Relaxed point defects in Hf3Sc6C6Sb2 (P-31m)

Each is one defect in a periodic cell, named by the atoms that it adds and removes. Nearby atoms may have rearranged, and its site needn't be the most stable one. Unless it was free, the lattice is the bulk crystal's, which may come from another functional.

One interstitial He atom (C18HeHf9Sb6Sc18), relaxed in r2SCAN with the lattice free:
52
Lattice="8.6971 5.0213 0 -17.3941 0 0 -28.9902 0 9.752" pbc="T T T"
Hf -17.376 0.009 0.004
Hf -11.578 0.009 0.004
Hf -5.78 0.009 0.01
Hf -14.476 1.683 0.007
Hf -8.679 1.682 0.007
Hf -2.881 1.684 0.007
Hf -11.578 3.356 0.007
Hf -5.779 3.357 0.007
Hf 0.018 3.358 0.007
C -19.303 0.009 1.372
C -13.501 0.009 1.367
C -7.708 0.009 1.374
C -16.412 1.678 1.372
C -10.616 1.675 1.367
C -4.816 1.679 1.374
C -13.513 3.361 1.374
C -7.715 3.362 1.372
C -1.919 3.365 1.367
Sc -21.196 0.009 2.527
Sc -15.387 0.009 2.514
Sc -9.601 0.009 2.529
Sc -18.371 1.732 2.514
Sc -12.566 1.721 2.529
Sc -6.769 1.722 2.527
Sc -15.466 3.318 2.527
Sc -9.674 3.308 2.514
Sc -3.869 3.319 2.529
He -17.376 0.009 3.867
Sb -26.075 1.696 4.885
Sb -20.263 1.678 4.885
Sb -14.487 1.675 4.885
Sb -17.378 3.344 4.885
Sb -23.184 3.365 4.885
Sb -11.566 3.362 4.885
Sc -36.748 0.009 7.247
Sc -30.951 0.009 7.242
Sc -25.152 0.009 7.237
Sc -33.781 1.723 7.247
Sc -27.982 1.724 7.242
Sc -22.185 1.723 7.237
Sc -30.882 3.317 7.237
Sc -25.084 3.317 7.247
Sc -19.285 3.316 7.242
C -38.641 0.009 8.393
C -32.843 0.009 8.399
C -27.045 0.009 8.393
C -35.734 1.678 8.399
C -29.936 1.679 8.393
C -24.137 1.678 8.393
C -32.835 3.362 8.393
C -27.037 3.362 8.399
C -21.239 3.361 8.393
